Relaxed structures: C2/m CuAl(001) on C2/m Ga4GeO8(001)

3 cells of CuAl(001) on 4 of Ga4GeO8(001), with [110] along [110]; the film is strained by +2.8% and −2.0% in the plane and −0.2% along its normal. The learned potential PET-MAD placed the film on the substrate, for up to three pairs of terminations. DFT then relaxed up to 6 Å on each side of the interface, with the rest of the substrate held and the rest of the film rigid, and the same atoms of each slab alone.

The strained slab of C2/m CuAl(001) alone (45 Al and 45 Cu atoms), relaxed in r2SCAN+rVV10:
90
Lattice="-1.5036 6.0915 0 -12.0285 0 0 0 0 28.8" pbc="T T F"
Cu -3.103 1.256 6.778
Cu -5.58 1.4 6.756
Cu -11.622 3.286 6.778
Cu -2.072 3.431 6.756
Cu -8.114 5.316 6.778
Cu -10.592 5.462 6.756
Al -7.83 1.155 7.8
Al -4.322 3.185 7.8
Al -12.842 5.216 7.8
Al -0.867 1.536 7.856
Al -9.387 3.567 7.857
Al -5.878 5.597 7.857
Cu -10.355 1.334 7.96
Cu -6.847 3.364 7.96
Cu -3.339 5.395 7.961
Cu -3.008 1.129 9.296
Cu -5.663 1.539 9.267
Cu -11.528 3.16 9.296
Cu -2.154 3.57 9.266
Cu -8.02 5.19 9.296
Cu -10.675 5.6 9.266
Al -10.39 1.409 10.514
Al -6.882 3.44 10.514
Al -3.373 5.47 10.514
Al -7.548 0.735 10.694
Al -4.039 2.766 10.693
Al -12.56 4.796 10.693
Al -4.684 -0.001 10.911
Al -1.176 2.03 10.911
Al -9.696 4.06 10.911
Cu -12.068 0.287 12.173
Cu -5.909 1.935 12.247
Cu -8.56 2.317 12.173
Cu -2.401 3.966 12.247
Cu -5.051 4.348 12.173
Cu -10.921 5.997 12.247
Cu -4.715 0.072 13.522
Al -10.697 1.885 13.494
Cu -1.206 2.102 13.522
Al -7.188 3.916 13.494
Cu -9.727 4.132 13.522
Al -3.68 5.946 13.494
Al -7.255 0.29 13.55
Al -3.747 2.32 13.55
Al -12.267 4.351 13.55
Cu -12.042 0.24 14.798
Cu -8.534 2.27 14.798
Cu -5.025 4.301 14.798
Cu -5.883 1.888 14.871
Cu -2.375 3.919 14.871
Cu -10.895 5.949 14.871
Al -4.736 0.125 16.101
Al -1.227 2.155 16.101
Al -9.747 4.186 16.101
Al -10.416 1.458 16.32
Al -6.908 3.489 16.32
Al -3.4 5.519 16.32
Al -7.579 0.761 16.541
Al -4.07 2.791 16.541
Al -12.59 4.822 16.541
Cu -0.268 0.663 17.799
Cu -2.912 1.025 17.768
Cu -8.788 2.694 17.799
Cu -11.433 3.055 17.768
Cu -5.28 4.724 17.799
Cu -7.924 5.086 17.768
Al -5.059 0.618 19.087
Cu -7.597 0.837 19.056
Al -10.126 1.048 19.126
Al -1.551 2.648 19.087
Cu -4.089 2.868 19.056
Al -6.618 3.079 19.126
Al -10.071 4.679 19.087
Cu -12.609 4.898 19.056
Al -3.109 5.109 19.126
Cu -0.245 0.653 20.431
Cu -2.908 1.007 20.393
Cu -8.765 2.684 20.431
Cu -11.428 3.037 20.393
Cu -5.256 4.714 20.431
Cu -7.919 5.068 20.393
Al -7.589 0.827 21.619
Al -4.081 2.857 21.619
Al -12.601 4.888 21.619
Al -4.836 0.248 21.982
Al -10.362 1.429 21.993
Al -1.327 2.279 21.982
Al -6.853 3.46 21.993
Al -9.848 4.309 21.982
Al -3.345 5.49 21.993
